Relaxed surfaces of Fe2Mn2BAs2 (I4/m)

Miller indices refer to the conventional cell with roughly a = 9.2 Å, c = 4.2 Å. A slab's termination, or an adsorbate's site, needn't be the most stable one. Unless it was free, the lattice is the bulk crystal's, which may come from another functional.

A (110) slab (8 As, 4 B, 8 Fe and 8 Mn atoms, net moment 41.9 μB), relaxed in r2SCAN:
28
Lattice="4.2489 0 0 2.1245 6.4445 0 0 0 27.1504" pbc="T T F"
As 4.249 0.765 7.154
Mn 2.124 0.7 8.458
As 2.124 3.213 8.801
Fe 2.124 5.612 8.795
Fe 4.249 1.701 9.563
Mn 4.249 4.519 9.606
B 3.307 6.426 10.383
B 5.191 6.426 10.383
Mn 2.124 1.876 11.036
Fe 2.124 4.674 11.108
As 4.249 3.184 11.647
Fe 4.249 0.738 12.122
Mn 4.249 5.672 12.263
As 2.124 1.354 13.561
As 2.124 5.09 13.589
Mn 4.249 0.772 14.887
Fe 4.249 5.706 15.028
As 4.249 3.26 15.503
Fe 2.124 1.77 16.043
Mn 2.124 4.569 16.115
B 0.942 0.018 16.768
B 3.307 0.018 16.768
Mn 4.249 1.925 17.544
Fe 4.249 4.744 17.587
As 2.124 3.231 18.349
Fe 2.124 0.832 18.356
Mn 2.124 5.744 18.693
As 4.249 5.68 19.997

A (001) slab (20 As, 10 B, 20 Fe and 20 Mn atoms, net moment 109.9 μB), relaxed in r2SCAN:
70
Lattice="9.1139 0 0 0 9.1139 0 0 0 24.9113" pbc="T T F"
B 0 0 7.702
As 6.08 1.453 8.008
As 1.453 3.034 8.008
As 7.661 6.08 8.008
As 3.034 7.661 8.008
Fe 1.789 0.631 8.294
Fe 8.483 1.789 8.294
Mn 3.89 2.647 8.252
Mn 6.467 3.89 8.252
Mn 2.647 5.224 8.252
Mn 5.224 6.467 8.252
Fe 0.631 7.325 8.294
Fe 7.325 8.483 8.294
B 4.557 4.557 9.313
B 0 0 9.533
Mn 7.263 0.849 10.349
As 3.284 1.269 10.322
Mn 0.849 1.851 10.349
Fe 5.346 2.782 10.345
As 7.845 3.284 10.322
Fe 2.782 3.768 10.345
Fe 6.332 5.346 10.345
As 1.269 5.83 10.322
Fe 3.768 6.332 10.345
Mn 8.265 7.263 10.349
As 5.83 7.845 10.322
Mn 1.851 8.265 10.349
B 4.557 4.557 11.345
B 0 0 11.394
Fe 1.831 0.69 12.456
As 5.916 1.37 12.456
Fe 8.424 1.831 12.456
Mn 3.821 2.708 12.456
As 1.37 3.198 12.456
Mn 6.406 3.821 12.456
Mn 2.708 5.293 12.456
As 7.744 5.916 12.456
Mn 5.293 6.406 12.456
Fe 0.69 7.283 12.456
As 3.198 7.744 12.456
Fe 7.283 8.424 12.456
B 0 0 13.517
B 4.557 4.557 13.566
Mn 7.263 0.849 14.562
As 3.284 1.269 14.589
Mn 0.849 1.851 14.562
Fe 5.346 2.782 14.567
As 7.845 3.284 14.589
Fe 2.782 3.768 14.567
Fe 6.332 5.346 14.567
As 1.269 5.83 14.589
Fe 3.768 6.332 14.567
Mn 8.265 7.263 14.562
As 5.83 7.845 14.589
Mn 1.851 8.265 14.562
B 0 0 15.378
B 4.557 4.557 15.598
Fe 1.789 0.631 16.617
Fe 8.483 1.789 16.617
Fe 0.631 7.325 16.617
Fe 7.325 8.483 16.617
Mn 3.89 2.647 16.66
Mn 6.467 3.89 16.66
Mn 2.647 5.224 16.66
Mn 5.224 6.467 16.66
As 6.08 1.453 16.903
As 1.453 3.034 16.903
As 7.661 6.08 16.903
As 3.034 7.661 16.903
B 0 0 17.209

A (130) slab (16 As, 8 B, 16 Fe and 16 Mn atoms, net moment 83.6 μB), relaxed in r2SCAN:
56
Lattice="4.2489 0 0 2.1245 14.4104 0 0 0 28.1824" pbc="T T F"
As 4.249 6.603 7.346
As 4.249 11.002 7.268
Fe 4.249 8.873 8.064
Mn 2.124 7.471 8.277
Mn 2.124 10.358 8.43
Fe 4.249 7.026 9.685
B 3.036 8.822 9.817
B 5.462 8.822 9.817
Fe 4.249 10.706 9.886
As 2.124 12.363 9.904
As 4.249 2.161 10.242
Fe 4.249 0.017 11.024
Mn 2.124 7.227 11.096
Mn 4.249 13.093 11.236
Mn 2.124 10.181 11.298
Mn 2.124 1.473 11.372
Fe 4.249 8.635 11.662
As 4.249 5.939 11.801
As 4.249 10.993 12.452
Fe 2.124 12.536 12.657
Fe 4.249 1.88 12.835
As 2.124 3.44 12.827
B 3.307 14.406 12.797
B 5.191 14.406 12.797
As 2.124 8.438 13.197
Fe 2.124 5.865 13.483
Mn 4.249 4.41 13.926
Mn 4.249 7.246 14.012
Mn 4.249 12.929 14.17
Mn 2.124 1.355 14.257
Fe 2.124 14.309 14.699
As 2.124 11.737 14.985
Fe 2.124 3.884 15.347
As 4.249 2.324 15.355
B 0.942 5.768 15.386
B 3.307 5.768 15.386
Fe 2.124 7.639 15.526
As 4.249 9.181 15.73
As 4.249 14.235 16.382
Fe 4.249 11.539 16.52
Mn 4.249 4.291 16.81
Mn 4.249 7.081 16.946
Mn 2.124 9.994 16.884
Mn 2.124 12.948 17.087
Fe 2.124 5.747 17.158
As 2.124 3.604 17.94
As 2.124 7.811 18.279
Fe 4.249 9.468 18.297
B 3.036 11.352 18.365
B 5.462 11.352 18.365
Fe 4.249 13.148 18.497
Mn 2.124 9.816 19.753
Mn 2.124 12.704 19.905
Fe 4.249 11.301 20.118
As 4.249 13.572 20.836
As 4.249 9.173 20.914

A (321) slab (20 As, 10 B, 20 Fe and 20 Mn atoms, net moment 108.3 μB), relaxed in r2SCAN:
70
Lattice="6.7856 0 0 -3.3256 11.971 0 0 0 26.6614" pbc="T T F"
As 6.074 1.38 7.226
As 1.084 10.064 7.372
Mn 3.406 10.943 7.418
Mn -0.837 11.103 8.64
B -2.302 9.473 8.718
Fe 0.782 1.014 8.919
Fe -0.257 8.719 8.98
Fe 1.829 11.928 9.171
As 3.039 1.645 9.331
As 4.499 4.93 9.294
Mn 5.446 2.556 9.409
Fe 4.167 7.476 9.429
Mn 2.421 9.399 9.37
B -2.916 11.003 9.581
B 6.415 0.957 10.712
As 0.429 10.469 10.682
As -0.614 7.085 10.773
Mn -1.902 9.459 10.834
Mn 1.13 2.617 10.871
Fe 1.68 0.079 11.039
Fe -0.594 4.545 10.98
Fe 3.809 3.371 11.256
Mn 4.337 0.864 11.42
As 2.821 8.114 11.437
As 1.754 4.954 11.507
Fe 2.764 10.847 11.499
Mn 4.111 5.9 11.633
B 5.822 2.515 11.653
As 2.419 1.842 12.81
B 5.09 4.317 12.85
Mn 0.042 0.926 12.916
Mn -0.201 5.993 13.074
Fe -1.932 7.923 13.062
As -2.03 10.609 13.066
Fe 0.331 3.483 13.18
Fe 2.464 6.719 13.481
Fe 4.727 2.279 13.599
Mn 2.995 4.209 13.587
As 1.499 11.564 13.595
Mn 2.753 9.276 13.745
B 4.491 5.885 13.812
As 0.376 8.36 13.851
Mn 5.469 4.302 15.029
B 3.759 7.687 15.008
As -0.026 2.088 15.224
As 1.041 5.248 15.154
Mn -1.542 9.338 15.241
Fe 3.491 11.326 15.162
Fe -1.014 6.831 15.405
Fe 1.115 10.122 15.622
Fe 3.389 5.657 15.682
Mn 4.697 0.743 15.827
Mn 1.665 7.584 15.791
As 3.408 3.117 15.888
B 3.165 9.244 15.949
As -0.96 11.704 15.98
B 2.385 11.17 17.08
Fe 5.413 2.726 17.232
Mn 0.374 0.803 17.292
Mn 4.134 7.646 17.252
As -0.244 8.557 17.331
As 5.081 5.272 17.368
Fe -2.359 10.245 17.491
Fe 3.052 1.483 17.681
Fe 2.013 9.188 17.742
B 5.097 0.729 17.944
Mn 0.307 11.069 18.022
Mn 2.849 11.23 19.243
As 1.711 0.138 19.29
As 3.507 8.822 19.435

A (211) slab (16 As, 8 B, 16 Fe and 16 Mn atoms, net moment 86.2 μB), relaxed in r2SCAN:
56
Lattice="6.7856 0 0 -1.9954 8.8414 0 0 0 26.4025" pbc="T T F"
As 3.713 4.899 7.173
Mn -0.741 5.833 7.441
As -1.649 8.224 7.784
B 0.322 4.029 8.318
Fe 2.364 3.227 8.381
Fe 0 1.873 8.532
Mn 1.782 5.606 8.67
Mn 5.072 3.791 8.924
Fe 0.076 7.478 9.305
Fe 4.451 6.248 9.365
B -0.294 5.353 9.571
As 2.012 1.177 9.713
As 2.421 7.731 9.932
Mn 4.764 8.622 10.291
Mn 0.73 3.494 10.359
As 3.074 4.449 10.475
As 5.472 2.027 10.635
B -1.017 6.791 11.082
Fe 1.025 5.934 11.212
Fe 5.412 4.632 11.364
Mn 0.446 8.419 11.658
Mn 3.687 6.548 11.806
Fe 0.718 1.437 12.14
Fe 5.104 0.167 12.27
B -1.646 8.127 12.442
As 0.62 4.033 12.813
As 3.04 1.666 13.02
Mn 5.409 2.559 13.184
Mn -0.619 6.282 13.218
As 1.75 7.175 13.382
As 4.17 4.809 13.589
B 6.437 0.715 13.961
Fe -0.314 8.674 14.133
Fe 4.072 7.404 14.262
Mn 1.104 2.293 14.596
Mn 4.345 0.423 14.744
Fe -0.621 4.21 15.038
Fe 3.765 2.907 15.19
B 5.807 2.05 15.32
As -0.682 6.814 15.768
As 1.716 4.392 15.927
Mn 4.06 5.347 16.044
Mn 0.026 0.219 16.112
As 2.369 1.111 16.471
As 2.778 7.664 16.689
B 5.084 3.489 16.832
Fe 0.34 2.593 17.038
Fe 4.714 1.363 17.097
Mn -0.282 5.051 17.478
Mn 3.008 3.235 17.733
Fe 4.791 6.969 17.871
Fe 2.426 5.614 18.021
B 4.468 4.812 18.084
As 6.439 0.618 18.618
Mn 5.531 3.009 18.962
As 1.077 3.943 19.23

A (231) slab (20 As, 10 B, 20 Fe and 20 Mn atoms, net moment 108.5 μB), relaxed in r2SCAN:
70
Lattice="6.7856 0 0 3.3256 11.971 0 0 0 25.825" pbc="T T F"
As 5.995 1.947 7.128
Fe 7.118 9.554 7.35
Mn 8.677 11.522 7.267
Mn 4.252 10.094 7.587
As 6.269 11.881 7.76
Fe 0.705 0.609 8.228
B 8.98 9.567 8.216
As 5.655 8.656 8.98
Fe 7.946 7.805 9.237
B 9.658 11.015 9.164
Mn 6.76 2.937 9.297
As 7.155 5.413 9.261
Fe 5.115 0.905 9.373
Mn 7.55 10.411 9.617
Mn 2.429 1.58 9.778
As 3.206 6.436 9.899
As 4.359 3.266 9.997
Mn 3.352 8.971 9.988
Fe 4.928 11.084 9.995
B 0.336 0.94 10.303
Fe 2.091 4.102 10.313
As 3.722 0.169 11.346
B 0.967 2.491 11.258
Fe 9.38 11.222 11.339
Fe 6.45 4.288 11.476
Mn 8.073 6.294 11.473
As 8.172 8.888 11.529
Mn 5.661 1.824 11.699
Mn 3.781 5.031 11.964
Fe 2.992 2.553 12.142
As 4.595 9.868 12.116
Mn 1.371 0.504 12.21
As 5.722 6.648 12.3
B 1.682 4.319 12.442
Fe 3.374 7.54 12.362
B 2.309 5.883 13.383
Fe 7.402 2.662 13.463
As 5.055 3.554 13.525
Mn 9.406 9.698 13.615
As 6.182 0.334 13.709
Fe 7.784 7.649 13.683
Mn 6.996 5.171 13.861
Mn 5.116 8.378 14.126
As 2.604 1.314 14.296
Fe 4.327 5.914 14.349
Mn 2.704 3.908 14.352
As 7.054 10.033 14.479
Fe 4.722 10.951 14.486
B 3.024 7.711 14.567
Fe 1.9 6.1 15.512
B 3.655 9.262 15.522
Mn 0.639 1.231 15.837
As 6.417 6.936 15.828
Fe 9.174 11.089 15.83
As 7.57 3.766 15.926
Mn 8.347 8.622 16.047
Mn 6.552 11.762 16.208
Mn 4.017 7.265 16.528
Fe 5.662 9.297 16.452
Fe 2.831 2.397 16.588
As 3.621 4.789 16.564
B 4.444 11.158 16.661
As 5.121 1.546 16.845
B 1.796 0.635 17.609
Fe 3.286 9.593 17.597
As 7.833 10.292 18.065
Mn 6.524 0.108 18.238
Fe 3.658 0.648 18.475
Mn 5.425 10.651 18.558
As 4.781 8.255 18.697

A (301) slab (20 As, 10 B, 20 Fe and 20 Mn atoms, net moment 108.1 μB), relaxed in r2SCAN:
70
Lattice="9.0637 0 0 4.4816 7.8783 0 0 0 27.0743" pbc="T T F"
As 11.331 4.943 7.221
Fe 4.011 6.784 7.383
Mn 10.061 2.726 7.99
Fe 7.809 1.219 8.09
B 0.638 0.428 8.246
As 8.226 6.283 8.431
Mn 10.753 7.06 8.408
As 5.37 1.415 8.572
Mn 2.936 0.756 8.873
Fe 5.809 6.563 9.197
Mn 3.528 5.237 9.304
B 12.83 7.44 9.372
As 8.129 3.166 9.587
Fe 10.064 4.968 9.635
As 2.448 2.978 10.044
Fe 9.638 1.186 10.189
Mn 7.018 0.948 10.496
B 11.315 6.579 10.517
Fe 9.286 7.451 10.458
As 5.329 4.6 10.835
Mn 7.782 5.374 10.779
As 6.784 7.627 11.242
Mn 4.312 6.868 11.393
Mn 9.604 3.463 11.668
Fe 2.765 4.808 11.72
B 9.807 5.702 11.706
As 5.111 1.42 12.115
Fe 7.051 3.256 12.066
As 8.52 1.247 12.48
Fe 11.09 7.311 12.555
B 8.334 4.841 12.908
Fe 6.316 5.724 12.927
Mn 8.54 7.073 12.957
Mn 4.779 3.67 13.238
As 2.296 2.887 13.375
As 3.78 5.919 13.7
Mn 10.361 5.136 13.836
Mn 6.6 1.732 14.117
Fe 8.823 3.081 14.148
B 6.805 3.965 14.166
Fe 4.049 1.495 14.519
As 6.62 7.559 14.594
Fe 8.089 5.549 15.008
As 10.029 7.386 14.96
B 5.333 3.104 15.368
Fe 3.311 3.998 15.354
Mn 5.536 5.343 15.406
Mn 1.764 1.938 15.681
As 8.355 1.179 15.832
As 9.811 4.206 16.24
Mn 7.358 3.431 16.295
Fe 5.853 1.355 16.617
B 3.825 2.227 16.558
Mn 8.122 7.858 16.579
Fe 5.501 7.62 16.886
As 3.628 5.828 17.03
Fe 5.076 3.837 17.439
As 7.011 5.64 17.487
B 2.31 1.365 17.702
Mn 2.548 3.569 17.77
Fe 9.331 2.242 17.877
Mn 7.722 0.172 18.202
As 9.77 7.39 18.503
As 6.914 2.523 18.644
Mn 4.387 1.746 18.667
B 0.956 0.499 18.828
Fe 7.331 7.587 18.984
Mn 5.078 6.08 19.085
Fe 2.065 2.021 19.691
As 3.809 3.863 19.853

A (100) slab (12 As, 6 B, 12 Fe and 12 Mn atoms, net moment 62.5 μB), relaxed in r2SCAN:
42
Lattice="4.2489 0 0 0 9.1139 0 0 0 29.8212" pbc="T T F"
As 0 7.753 7.456
Mn 2.124 8.305 8.605
As 0 2.871 8.715
Fe 0 0.593 8.822
Mn 2.124 1.881 9.595
Fe 0 7.451 9.813
B 1.207 0.014 10.477
B 3.041 0.014 10.477
Fe 0 1.785 11.111
Mn 2.124 7.253 11.237
As 2.124 3.257 11.637
As 0 5.837 11.551
Fe 0 8.405 12.196
Mn 2.124 0.843 12.304
Mn 0 3.775 13.066
Fe 2.124 5.262 13.122
As 0 1.351 13.613
As 2.124 7.766 13.618
Mn 0 6.369 14.081
Fe 2.124 2.787 14.193
B 1.009 4.557 14.911
B 3.24 4.557 14.911
Fe 2.124 6.326 15.628
Mn 0 2.745 15.74
As 2.124 1.348 16.203
As 0 7.763 16.208
Fe 2.124 3.851 16.699
Mn 0 5.339 16.755
Mn 2.124 8.271 17.517
Fe 0 0.709 17.626
As 2.124 5.857 18.184
As 0 3.277 18.27
Mn 2.124 1.861 18.585
Fe 0 7.329 18.71
B 1.207 9.1 19.344
B 3.041 9.1 19.344
Fe 0 1.663 20.008
Mn 2.124 7.233 20.226
Fe 0 8.521 20.999
As 0 6.243 21.106
Mn 2.124 0.809 21.216
As 0 1.361 22.365

A (310) slab (16 As, 8 B, 16 Fe and 16 Mn atoms, net moment 80.6 μB), relaxed in r2SCAN:
56
Lattice="4.2489 0 0 2.1245 14.4104 0 0 0 28.199" pbc="T T F"
As 2.124 13.51 7.278
As 2.124 9.068 7.405
Mn 2.124 11.277 8.042
Fe 4.249 12.628 8.331
Fe 4.249 9.907 8.497
Mn 2.124 13.244 9.657
B 3.311 11.388 9.83
B 5.187 11.388 9.83
Mn 2.124 9.418 9.942
As 4.249 7.876 9.966
As 4.249 3.478 10.336
Mn 4.249 5.699 10.952
Fe 4.249 12.914 11.044
Fe 2.124 7.006 11.302
Fe 4.249 10.099 11.298
Fe 2.124 4.343 11.435
Mn 2.124 11.581 11.753
As 2.124 14.225 11.857
As 2.124 9.192 12.451
Mn 4.249 7.717 12.616
As 2.124 2.339 12.844
B 1.143 5.771 12.782
B 3.106 5.771 12.782
Mn 4.249 3.807 12.863
As 4.249 11.759 13.204
Mn 4.249 14.291 13.435
Fe 4.249 1.268 13.973
Fe 2.124 7.232 14.08
Fe 2.124 12.943 14.119
Fe 2.124 4.496 14.226
Mn 4.249 5.884 14.764
As 4.249 8.415 14.995
Mn 2.124 1.957 15.336
As 4.249 3.425 15.355
B 3.106 14.404 15.417
B 5.392 14.404 15.417
Mn 4.249 12.458 15.583
As 2.124 10.983 15.748
As 2.124 5.949 16.342
Mn 2.124 8.593 16.446
Fe 4.249 1.421 16.764
Fe 4.249 10.076 16.901
Fe 2.124 13.168 16.897
Mn 2.124 0.065 17.247
Fe 4.249 7.26 17.155
As 2.124 2.286 17.863
As 4.249 12.299 18.233
Mn 2.124 10.757 18.257
B 3.311 8.787 18.369
B 5.187 8.787 18.369
Mn 2.124 6.931 18.542
Fe 4.249 10.267 19.702
Fe 4.249 7.547 19.868
Mn 2.124 8.897 20.157
As 2.124 11.106 20.794
As 2.124 6.664 20.921

A (121) slab (16 As, 8 B, 16 Fe and 16 Mn atoms, net moment 86.8 μB), relaxed in r2SCAN:
56
Lattice="6.7856 0 0 1.9954 8.8414 0 0 0 26.2516" pbc="T T F"
Fe 4.508 4.265 7.338
Mn 1.611 4.796 7.745
Mn 6.053 6.274 7.743
B 6.346 4.141 8.198
As 6.465 8.675 8.228
As 3.621 6.359 8.269
As 3.007 3.037 8.709
Fe 5.294 2.152 8.754
Fe 8.177 7.122 8.904
As 0.542 0.664 9.087
B 7.029 5.334 9.485
Mn 0.705 3.126 9.773
Mn 4.907 4.58 9.754
Fe 5.762 7.041 10.13
Fe 2.289 5.161 10.285
Mn 5.408 0.121 10.58
Mn 3.076 7.62 10.696
B 7.774 6.803 11.02
As 5.517 2.638 11.249
As 3.05 0.273 11.43
Fe 6.719 4.942 11.63
Fe 0.705 1.128 11.717
As 4.372 5.827 11.85
As 1.932 3.452 12.049
B 8.431 8.128 12.374
Mn 6.347 7.314 12.633
Mn 2.034 5.948 12.763
Fe 5.104 0.924 13.043
Fe 3.677 7.918 13.209
Mn 6.747 2.893 13.489
Mn 2.434 1.527 13.618
B 0.35 0.713 13.878
As 6.849 5.389 14.202
As 4.409 3.014 14.402
Fe 8.076 7.713 14.535
Fe 2.062 3.9 14.622
As 5.731 8.568 14.822
As 3.264 6.204 15.002
B 1.007 2.038 15.232
Mn 5.705 1.221 15.556
Mn 3.373 8.72 15.671
Fe 6.492 3.68 15.967
Fe 3.019 1.8 16.122
Mn 3.874 4.261 16.498
Mn 1.29 5.716 16.478
B 1.752 3.507 16.767
As 8.239 8.177 17.165
Fe 0.604 1.719 17.348
As 5.774 5.804 17.542
Fe 3.487 6.69 17.498
As 2.316 0.166 18.023
As 5.16 2.482 17.983
B 2.435 4.7 18.053
Mn 2.728 2.567 18.509
Mn 7.17 4.046 18.507
Fe 4.273 4.576 18.914
